Relaxed surfaces of HfZr4C5 (R-3m)

Miller indices refer to the conventional cell with roughly a = 3.3 Å, c = 40.7 Å. A slab's termination, or an adsorbate's site, needn't be the most stable one. Unless it was free, the lattice is the bulk crystal's, which may come from another functional.

A (1 0 -1 10) slab (20 C, 4 Hf and 16 Zr atoms), relaxed in r2SCAN:
40
Lattice="3.321 0 0 0 16.6098 0 0 0 22.0806" pbc="T T F"
C 0 3.321 7.527
C 0 6.661 7.535
C 0 16.592 7.534
Zr 1.66 1.652 7.585
Zr 1.66 4.992 7.589
Zr 1.66 8.33 7.6
C 0 10.005 7.552
Hf 1.66 11.635 7.646
C 0 13.259 7.568
Zr 1.66 14.925 7.606
C 1.66 1.653 9.842
C 1.66 4.986 9.848
Zr 0 3.321 9.867
Zr 0 6.651 9.878
C 1.66 8.317 9.859
Zr 0 9.979 9.896
C 1.66 11.653 9.867
Hf 0 13.29 9.894
C 1.66 14.925 9.867
Zr 0 16.596 9.872
Zr 1.66 1.651 12.184
C 0 3.313 12.222
Zr 1.66 4.979 12.202
C 0 6.644 12.233
Zr 1.66 8.309 12.214
C 0 9.977 12.239
Zr 1.66 11.643 12.208
C 0 13.315 12.214
Hf 1.66 14.95 12.187
C 0 16.587 12.214
Hf 0 16.605 14.434
C 1.66 1.625 14.528
Zr 0 3.3 14.48
C 1.66 4.969 14.546
Zr 0 6.638 14.492
Zr 0 9.978 14.496
C 1.66 11.648 14.547
Zr 0 13.315 14.474
C 1.66 14.981 14.513
C 1.66 8.309 14.553

A (1 0 -1 10) slab with H added as an adsorbate (40 C, 1 H, 8 Hf and 32 Zr atoms), relaxed in r2SCAN with the first 40 atoms held:
81
Lattice="6.6419 0 0 0 16.6098 0 0 0 22.0806" pbc="T T F"
Zr 1.66 1.652 6.335
Zr 4.981 1.652 6.335
C 0 3.321 6.277
C 3.321 3.321 6.277
Zr 1.66 4.992 6.339
Zr 4.981 4.992 6.339
C 0 6.661 6.285
C 3.321 6.661 6.285
C 0 10.005 6.302
C 3.321 10.005 6.302
C 0 13.259 6.318
C 3.321 13.259 6.318
C 0 16.592 6.284
C 3.321 16.592 6.284
Zr 1.66 8.33 6.35
Zr 4.981 8.33 6.35
Hf 1.66 11.635 6.396
Hf 4.981 11.635 6.396
Zr 1.66 14.925 6.356
Zr 4.981 14.925 6.356
C 1.66 1.653 8.592
C 4.981 1.653 8.592
Zr 0 3.321 8.617
Zr 3.321 3.321 8.617
C 1.66 4.986 8.598
C 4.981 4.986 8.598
Zr 0 6.651 8.628
Zr 3.321 6.651 8.628
C 1.66 8.317 8.609
C 4.981 8.317 8.609
Zr 0 9.979 8.646
Zr 3.321 9.979 8.646
C 1.66 11.653 8.617
C 4.981 11.653 8.617
Hf 0 13.29 8.644
Hf 3.321 13.29 8.644
C 1.66 14.925 8.617
C 4.981 14.925 8.617
Zr 0 16.596 8.622
Zr 3.321 16.596 8.622
Zr 1.66 1.641 10.932
Zr 4.981 1.634 10.921
Hf 1.66 14.945 10.934
Hf 4.981 14.945 10.934
C 0.004 3.315 10.988
C 3.317 3.315 10.988
Zr 1.66 4.98 10.959
Zr 4.981 4.978 10.951
C 0.003 6.642 10.998
C 3.318 6.642 10.998
Zr 1.66 8.319 10.961
Zr 4.981 8.326 10.951
C 0 9.978 10.99
C 3.321 9.978 10.99
Zr 1.66 11.648 10.955
Zr 4.981 11.648 10.955
C 0 13.315 10.964
C 3.321 13.315 10.964
C -0.001 16.586 10.965
C 3.322 16.586 10.965
Zr 3.35 3.262 13.215
Zr 6.613 3.262 13.215
Zr 3.35 6.675 13.226
Zr 6.613 6.675 13.226
Zr 0.002 9.99 13.243
Zr 3.319 9.99 13.243
Zr 0.001 13.315 13.223
Zr 3.32 13.315 13.223
Hf 0.002 16.593 13.182
Hf 3.319 16.593 13.182
C 1.66 1.615 13.284
C 4.981 1.623 13.278
C 1.66 4.967 13.341
C 4.981 4.968 13.303
C 1.66 8.318 13.31
C 4.981 8.308 13.3
C 1.66 11.649 13.3
C 4.981 11.648 13.301
C 1.66 14.977 13.266
C 4.981 14.979 13.266
H 1.66 5.017 14.465

A (1 0 -1 10) slab with OH added as an adsorbate (40 C, 1 H, 8 Hf, 1 O and 32 Zr atoms), relaxed in r2SCAN with the first 40 atoms held:
82
Lattice="6.6419 0 0 0 16.6098 0 0 0 22.0806" pbc="T T F"
Zr 1.66 1.652 6.335
Zr 4.981 1.652 6.335
C 0 3.321 6.277
C 3.321 3.321 6.277
Zr 1.66 4.992 6.339
Zr 4.981 4.992 6.339
C 0 6.661 6.285
C 3.321 6.661 6.285
C 0 10.005 6.302
C 3.321 10.005 6.302
C 0 13.259 6.318
C 3.321 13.259 6.318
C 0 16.592 6.284
C 3.321 16.592 6.284
Zr 1.66 8.33 6.35
Zr 4.981 8.33 6.35
Hf 1.66 11.635 6.396
Hf 4.981 11.635 6.396
Zr 1.66 14.925 6.356
Zr 4.981 14.925 6.356
C 1.66 1.653 8.592
C 4.981 1.653 8.592
Zr 0 3.321 8.617
Zr 3.321 3.321 8.617
C 1.66 4.986 8.598
C 4.981 4.986 8.598
Zr 0 6.651 8.628
Zr 3.321 6.651 8.628
C 1.66 8.317 8.609
C 4.981 8.317 8.609
Zr 0 9.979 8.646
Zr 3.321 9.979 8.646
C 1.66 11.653 8.617
C 4.981 11.653 8.617
Hf 0 13.29 8.644
Hf 3.321 13.29 8.644
C 1.66 14.925 8.617
C 4.981 14.925 8.617
Zr 0 16.596 8.622
Zr 3.321 16.596 8.622
C 0.003 16.588 10.907
Zr 1.64 1.628 10.959
Zr 5 1.63 10.958
C 0 3.308 10.982
C 3.321 3.319 10.961
Zr 1.663 4.971 10.953
Zr 4.979 4.972 10.953
C 0 6.646 10.981
C 3.321 6.645 10.984
Zr 1.66 8.309 10.964
Zr 4.982 8.309 10.964
C 0 9.977 10.986
C 3.321 9.978 10.989
Zr 1.663 11.651 10.959
Zr 4.979 11.651 10.959
C 0 13.321 10.973
C 3.321 13.31 10.952
Hf 1.641 14.971 10.958
Hf 5 14.969 10.957
C 3.321 16.588 10.975
Zr 3.321 3.284 13.229
Zr 6.641 3.309 13.241
Zr 0 6.639 13.243
Zr 3.321 6.636 13.243
Zr 0 9.981 13.247
Zr 3.321 9.982 13.247
Zr 0 13.311 13.234
Zr 3.321 13.332 13.223
C 1.688 14.955 13.247
C 4.957 14.958 13.244
Hf 3.322 16.605 13.193
C 1.689 1.657 13.268
C 4.954 1.658 13.261
C 1.655 4.983 13.286
C 4.988 4.983 13.286
C 1.663 8.311 13.295
C 4.981 8.311 13.295
C 1.656 11.639 13.287
C 4.988 11.639 13.287
Hf 6.639 16.608 13.507
O 6.64 16.601 15.47
H 0.614 0.074 16.195

A (1 0 -1 10) slab with OH added as an adsorbate (40 C, 1 H, 8 Hf, 1 O and 32 Zr atoms), relaxed in r2SCAN with the first 40 atoms held:
82
Lattice="6.6419 0 0 0 16.6098 0 0 0 22.0806" pbc="T T F"
Zr 1.66 1.652 6.335
Zr 4.981 1.652 6.335
C 0 3.321 6.277
C 3.321 3.321 6.277
Zr 1.66 4.992 6.339
Zr 4.981 4.992 6.339
C 0 6.661 6.285
C 3.321 6.661 6.285
C 0 10.005 6.302
C 3.321 10.005 6.302
C 0 13.259 6.318
C 3.321 13.259 6.318
C 0 16.592 6.284
C 3.321 16.592 6.284
Zr 1.66 8.33 6.35
Zr 4.981 8.33 6.35
Hf 1.66 11.635 6.396
Hf 4.981 11.635 6.396
Zr 1.66 14.925 6.356
Zr 4.981 14.925 6.356
C 1.66 1.653 8.592
C 4.981 1.653 8.592
Zr 0 3.321 8.617
Zr 3.321 3.321 8.617
C 1.66 4.986 8.598
C 4.981 4.986 8.598
Zr 0 6.651 8.628
Zr 3.321 6.651 8.628
C 1.66 8.317 8.609
C 4.981 8.317 8.609
Zr 0 9.979 8.646
Zr 3.321 9.979 8.646
C 1.66 11.653 8.617
C 4.981 11.653 8.617
Hf 0 13.29 8.644
Hf 3.321 13.29 8.644
C 1.66 14.925 8.617
C 4.981 14.925 8.617
Zr 0 16.596 8.622
Zr 3.321 16.596 8.622
Zr 1.66 1.651 10.929
Zr 4.981 1.651 10.93
Zr 1.66 4.985 10.948
Zr 4.981 4.974 10.941
Hf 1.66 14.942 10.933
Hf 4.981 14.951 10.927
C 3.323 3.31 10.967
C 6.64 3.31 10.967
C 0.01 6.638 10.976
C 3.311 6.638 10.976
Zr 1.66 8.332 10.993
Zr 4.982 8.326 10.986
C 0.001 9.976 11.005
C 3.32 9.976 11.005
Zr 1.66 11.624 10.985
Zr 4.981 11.626 10.976
C 0.01 13.321 10.955
C 3.311 13.321 10.955
C 3.323 16.59 10.959
C 6.64 16.59 10.959
Zr 0 3.297 13.23
Zr 3.321 3.297 13.23
Zr 3.323 6.624 13.229
Zr 6.639 6.623 13.23
C 4.981 8.138 13.21
C 4.982 11.8 13.195
Zr 3.327 13.324 13.216
Zr 6.636 13.324 13.216
C 1.661 15.014 13.246
Hf 0 16.605 13.182
Hf 3.321 16.605 13.182
C 1.661 1.624 13.273
C 4.981 1.623 13.265
C 1.66 4.93 13.281
C 4.982 4.942 13.285
C 1.66 8.328 13.334
C 1.66 11.631 13.321
C 4.981 15 13.251
Zr 3.361 9.989 13.396
Zr 6.602 9.989 13.396
O 4.984 9.96 15.01
H 4.984 9.056 15.353

A (1 0 -1 10) slab with OH added as an adsorbate (40 C, 1 H, 8 Hf, 1 O and 32 Zr atoms), relaxed in r2SCAN with the first 40 atoms held:
82
Lattice="6.6419 0 0 0 16.6098 0 0 0 22.0806" pbc="T T F"
Zr 1.66 1.652 6.335
Zr 4.981 1.652 6.335
C 0 3.321 6.277
C 3.321 3.321 6.277
Zr 1.66 4.992 6.339
Zr 4.981 4.992 6.339
C 0 6.661 6.285
C 3.321 6.661 6.285
C 0 10.005 6.302
C 3.321 10.005 6.302
C 0 13.259 6.318
C 3.321 13.259 6.318
C 0 16.592 6.284
C 3.321 16.592 6.284
Zr 1.66 8.33 6.35
Zr 4.981 8.33 6.35
Hf 1.66 11.635 6.396
Hf 4.981 11.635 6.396
Zr 1.66 14.925 6.356
Zr 4.981 14.925 6.356
C 1.66 1.653 8.592
C 4.981 1.653 8.592
Zr 0 3.321 8.617
Zr 3.321 3.321 8.617
C 1.66 4.986 8.598
C 4.981 4.986 8.598
Zr 0 6.651 8.628
Zr 3.321 6.651 8.628
C 1.66 8.317 8.609
C 4.981 8.317 8.609
Zr 0 9.979 8.646
Zr 3.321 9.979 8.646
C 1.66 11.653 8.617
C 4.981 11.653 8.617
Hf 0 13.29 8.644
Hf 3.321 13.29 8.644
C 1.66 14.925 8.617
C 4.981 14.925 8.617
Zr 0 16.596 8.622
Zr 3.321 16.596 8.622
Zr 1.661 1.651 10.934
Zr 4.981 1.651 10.934
C 6.64 9.976 10.929
Hf 1.663 14.942 10.937
Hf 4.979 14.942 10.937
C 0 3.313 10.97
C 3.321 3.313 10.973
Zr 1.663 4.986 10.953
Zr 4.979 4.986 10.953
C 3.321 6.64 10.972
C 0 6.65 10.993
Zr 1.643 8.33 10.986
Zr 5 8.331 10.987
C 3.321 9.977 11.006
Zr 1.643 11.622 10.98
Zr 5 11.621 10.98
C 0 13.309 10.972
C 3.321 13.318 10.954
C 0 16.588 10.961
C 3.321 16.587 10.964
Zr 0 3.301 13.232
Zr 3.321 3.303 13.232
Zr 3.321 6.653 13.24
Zr 0 13.32 13.234
Zr 3.321 13.3 13.224
Hf 0 16.604 13.185
Hf 3.321 16.601 13.185
C 1.661 1.625 13.27
C 4.98 1.625 13.27
C 1.654 4.956 13.285
C 4.987 4.957 13.286
Zr 0.001 6.633 13.251
C 1.686 8.278 13.285
C 4.956 8.277 13.287
Zr 3.322 9.979 13.263
C 1.683 11.674 13.28
C 4.955 11.678 13.279
C 1.655 14.991 13.252
C 4.985 14.991 13.252
Zr 0.002 9.979 13.566
O 6.619 9.966 15.531
H 6.334 9.786 16.422

A (1 0 -1 10) slab (40 C, 8 Hf and 32 Zr atoms), relaxed in HSE06+D4 with the first 40 atoms held:
80
Lattice="6.6419 0 0 0 16.6098 0 0 0 22.0806" pbc="T T F"
Zr 1.66 1.652 6.335
Zr 4.981 1.652 6.335
C 0 3.321 6.277
C 3.321 3.321 6.277
Zr 1.66 4.992 6.339
Zr 4.981 4.992 6.339
C 0 6.661 6.285
C 3.321 6.661 6.285
C 0 10.005 6.302
C 3.321 10.005 6.302
C 0 13.259 6.318
C 3.321 13.259 6.318
C 0 16.592 6.284
C 3.321 16.592 6.284
Zr 1.66 8.33 6.35
Zr 4.981 8.33 6.35
Hf 1.66 11.635 6.396
Hf 4.981 11.635 6.396
Zr 1.66 14.925 6.356
Zr 4.981 14.925 6.356
C 1.66 1.653 8.592
C 4.981 1.653 8.592
Zr 0 3.321 8.617
Zr 3.321 3.321 8.617
C 1.66 4.986 8.598
C 4.981 4.986 8.598
Zr 0 6.651 8.628
Zr 3.321 6.651 8.628
C 1.66 8.317 8.609
C 4.981 8.317 8.609
Zr 0 9.979 8.646
Zr 3.321 9.979 8.646
C 1.66 11.653 8.617
C 4.981 11.653 8.617
Hf 0 13.29 8.644
Hf 3.321 13.29 8.644
C 1.66 14.925 8.617
C 4.981 14.925 8.617
Zr 0 16.596 8.622
Zr 3.321 16.596 8.622
Zr 1.66 1.654 10.909
Zr 4.981 1.654 10.909
C 0 3.315 10.943
C 3.321 3.315 10.943
Zr 1.66 4.98 10.923
Zr 4.981 4.98 10.923
Zr 1.66 8.308 10.934
Zr 4.981 8.308 10.934
Zr 1.66 11.641 10.934
Zr 4.981 11.641 10.934
C 0 13.308 10.947
C 3.321 13.308 10.947
Hf 1.66 14.95 10.918
Hf 4.981 14.95 10.918
C 0 16.594 10.937
C 3.321 16.594 10.937
C 0 6.645 10.952
C 3.321 6.645 10.952
C 0 9.976 10.96
C 3.321 9.976 10.96
C 1.66 1.637 13.229
C 4.981 1.637 13.229
Zr 0 3.305 13.181
Zr 3.321 3.305 13.181
C 1.66 4.974 13.237
C 4.981 4.974 13.237
Zr 0 6.639 13.19
Zr 3.321 6.639 13.19
C 1.66 8.307 13.246
C 4.981 8.307 13.246
Zr 0 9.974 13.197
Zr 3.321 9.974 13.197
C 1.66 11.641 13.246
C 4.981 11.641 13.246
Zr 0 13.31 13.185
Zr 3.321 13.31 13.185
C 1.66 14.973 13.227
C 4.981 14.973 13.227
Hf 0 16.608 13.152
Hf 3.321 16.608 13.152

A (1 0 -1 10) slab with H added as an adsorbate (40 C, 1 H, 8 Hf and 32 Zr atoms), relaxed in HSE06+D4 with the first 40 atoms held:
81
Lattice="6.6419 0 0 0 16.6098 0 0 0 22.0806" pbc="T T F"
Zr 1.66 1.652 6.335
Zr 4.981 1.652 6.335
C 0 3.321 6.277
C 3.321 3.321 6.277
Zr 1.66 4.992 6.339
Zr 4.981 4.992 6.339
C 0 6.661 6.285
C 3.321 6.661 6.285
C 0 10.005 6.302
C 3.321 10.005 6.302
C 0 13.259 6.318
C 3.321 13.259 6.318
C 0 16.592 6.284
C 3.321 16.592 6.284
Zr 1.66 8.33 6.35
Zr 4.981 8.33 6.35
Hf 1.66 11.635 6.396
Hf 4.981 11.635 6.396
Zr 1.66 14.925 6.356
Zr 4.981 14.925 6.356
C 1.66 1.653 8.592
C 4.981 1.653 8.592
Zr 0 3.321 8.617
Zr 3.321 3.321 8.617
C 1.66 4.986 8.598
C 4.981 4.986 8.598
Zr 0 6.651 8.628
Zr 3.321 6.651 8.628
C 1.66 8.317 8.609
C 4.981 8.317 8.609
Zr 0 9.979 8.646
Zr 3.321 9.979 8.646
C 1.66 11.653 8.617
C 4.981 11.653 8.617
Hf 0 13.29 8.644
Hf 3.321 13.29 8.644
C 1.66 14.925 8.617
C 4.981 14.925 8.617
Zr 0 16.596 8.622
Zr 3.321 16.596 8.622
Zr 1.66 1.642 10.905
Zr 4.981 1.635 10.894
Zr 1.66 4.981 10.931
Zr 4.981 4.979 10.919
Zr 1.66 8.32 10.93
Zr 4.981 8.327 10.92
Zr 1.66 11.646 10.93
Zr 4.981 11.646 10.93
C 0 13.307 10.946
C 3.321 13.307 10.946
Hf 1.66 14.945 10.912
Hf 4.981 14.944 10.913
C 3.322 16.593 10.937
C 6.641 16.593 10.937
C 0.004 3.317 10.956
C 3.317 3.317 10.956
C 0.003 6.643 10.965
C 3.317 6.643 10.965
C -0.001 9.977 10.96
C 3.322 9.977 10.96
Hf 0.002 16.595 13.148
Hf 3.319 16.595 13.148
C 1.66 1.627 13.235
C 4.981 1.638 13.229
Zr 3.351 3.267 13.162
Zr 6.612 3.267 13.162
C 4.981 4.973 13.247
Zr 3.351 6.678 13.171
Zr 6.612 6.678 13.171
C 4.981 8.305 13.245
Zr 0.002 9.987 13.192
Zr 3.319 9.987 13.192
C 1.66 11.641 13.25
Zr 0.001 13.309 13.181
Zr 3.32 13.309 13.181
C 1.66 14.97 13.229
C 4.981 14.971 13.229
C 1.66 4.972 13.284
C 1.66 8.316 13.254
C 4.981 11.642 13.251
H 1.66 5.005 14.406

A (1 0 -1 10) slab with OH added as an adsorbate (40 C, 1 H, 8 Hf, 1 O and 32 Zr atoms), relaxed in HSE06+D4 with the first 40 atoms held:
82
Lattice="6.6419 0 0 0 16.6098 0 0 0 22.0806" pbc="T T F"
Zr 1.66 1.652 6.335
Zr 4.981 1.652 6.335
C 0 3.321 6.277
C 3.321 3.321 6.277
Zr 1.66 4.992 6.339
Zr 4.981 4.992 6.339
C 0 6.661 6.285
C 3.321 6.661 6.285
C 0 10.005 6.302
C 3.321 10.005 6.302
C 0 13.259 6.318
C 3.321 13.259 6.318
C 0 16.592 6.284
C 3.321 16.592 6.284
Zr 1.66 8.33 6.35
Zr 4.981 8.33 6.35
Hf 1.66 11.635 6.396
Hf 4.981 11.635 6.396
Zr 1.66 14.925 6.356
Zr 4.981 14.925 6.356
C 1.66 1.653 8.592
C 4.981 1.653 8.592
Zr 0 3.321 8.617
Zr 3.321 3.321 8.617
C 1.66 4.986 8.598
C 4.981 4.986 8.598
Zr 0 6.651 8.628
Zr 3.321 6.651 8.628
C 1.66 8.317 8.609
C 4.981 8.317 8.609
Zr 0 9.979 8.646
Zr 3.321 9.979 8.646
C 1.66 11.653 8.617
C 4.981 11.653 8.617
Hf 0 13.29 8.644
Hf 3.321 13.29 8.644
C 1.66 14.925 8.617
C 4.981 14.925 8.617
Zr 0 16.596 8.622
Zr 3.321 16.596 8.622
Zr 1.64 1.63 10.933
Zr 5 1.632 10.932
C 3.321 3.324 10.928
Zr 1.663 4.972 10.924
Zr 4.978 4.972 10.924
C 0 6.648 10.948
Zr 1.66 8.309 10.934
Zr 4.982 8.309 10.934
Zr 1.663 11.649 10.935
Zr 4.979 11.649 10.935
C 3.322 13.3 10.933
Hf 1.641 14.971 10.938
Hf 4.999 14.969 10.937
C 0.003 16.596 10.885
C 3.321 16.595 10.946
C 0 3.312 10.95
C 3.321 6.646 10.951
C 0 9.974 10.956
C 3.321 9.976 10.96
C 0 13.311 10.954
C 1.692 1.675 13.214
C 4.953 1.673 13.209
Zr 0 3.315 13.19
Zr 3.321 3.288 13.178
C 1.655 4.99 13.228
C 4.989 4.991 13.228
Zr 0 6.639 13.19
Zr 3.321 6.636 13.19
C 1.663 8.31 13.238
C 4.982 8.31 13.238
Zr 0 9.977 13.197
Zr 3.321 9.979 13.197
C 1.656 11.632 13.236
C 4.989 11.631 13.236
Zr 0 13.304 13.193
Zr 3.32 13.329 13.182
C 1.692 14.943 13.207
C 4.956 14.947 13.205
Hf 3.321 16.608 13.161
Hf 6.638 0 13.453
O 0.011 16.606 15.41
H 0.584 0.073 16.165

A (1 0 -1 10) slab with OH added as an adsorbate (40 C, 1 H, 8 Hf, 1 O and 32 Zr atoms), relaxed in HSE06+D4 with the first 40 atoms held:
82
Lattice="6.6419 0 0 0 16.6098 0 0 0 22.0806" pbc="T T F"
Zr 1.66 1.652 6.335
Zr 4.981 1.652 6.335
C 0 3.321 6.277
C 3.321 3.321 6.277
Zr 1.66 4.992 6.339
Zr 4.981 4.992 6.339
C 0 6.661 6.285
C 3.321 6.661 6.285
C 0 10.005 6.302
C 3.321 10.005 6.302
C 0 13.259 6.318
C 3.321 13.259 6.318
C 0 16.592 6.284
C 3.321 16.592 6.284
Zr 1.66 8.33 6.35
Zr 4.981 8.33 6.35
Hf 1.66 11.635 6.396
Hf 4.981 11.635 6.396
Zr 1.66 14.925 6.356
Zr 4.981 14.925 6.356
C 1.66 1.653 8.592
C 4.981 1.653 8.592
Zr 0 3.321 8.617
Zr 3.321 3.321 8.617
C 1.66 4.986 8.598
C 4.981 4.986 8.598
Zr 0 6.651 8.628
Zr 3.321 6.651 8.628
C 1.66 8.317 8.609
C 4.981 8.317 8.609
Zr 0 9.979 8.646
Zr 3.321 9.979 8.646
C 1.66 11.653 8.617
C 4.981 11.653 8.617
Hf 0 13.29 8.644
Hf 3.321 13.29 8.644
C 1.66 14.925 8.617
C 4.981 14.925 8.617
Zr 0 16.596 8.622
Zr 3.321 16.596 8.622
Zr 1.66 1.653 10.904
Zr 4.981 1.652 10.906
C 3.323 3.311 10.936
C 6.64 3.311 10.936
Zr 1.66 4.988 10.919
Zr 4.981 4.976 10.912
C 0.012 6.636 10.942
C 3.309 6.636 10.942
C 0.011 13.315 10.936
C 3.31 13.315 10.936
Hf 1.661 14.941 10.915
Hf 4.981 14.951 10.908
C 3.323 16.598 10.931
C 6.64 16.598 10.931
Zr 1.661 8.332 10.963
Zr 4.981 8.326 10.957
C 0 9.974 10.975
C 3.321 9.975 10.975
Zr 1.66 11.621 10.961
Zr 4.981 11.624 10.951
Hf 0 -0.002 13.15
Hf 3.321 -0.002 13.15
C 4.982 11.799 13.145
C 1.66 1.635 13.223
C 4.981 1.634 13.213
Zr 0 3.303 13.179
Zr 3.321 3.303 13.179
C 1.661 4.932 13.222
C 4.981 4.943 13.228
Zr 3.325 6.624 13.177
Zr 6.638 6.625 13.177
C 4.982 8.127 13.155
Zr 3.329 13.319 13.176
Zr 6.634 13.319 13.176
C 1.661 15.007 13.206
C 4.981 14.994 13.214
C 1.661 8.325 13.275
Zr 3.359 9.987 13.338
Zr 6.604 9.987 13.337
C 1.66 11.625 13.268
O 4.982 9.954 14.928
H 4.979 9.054 15.27
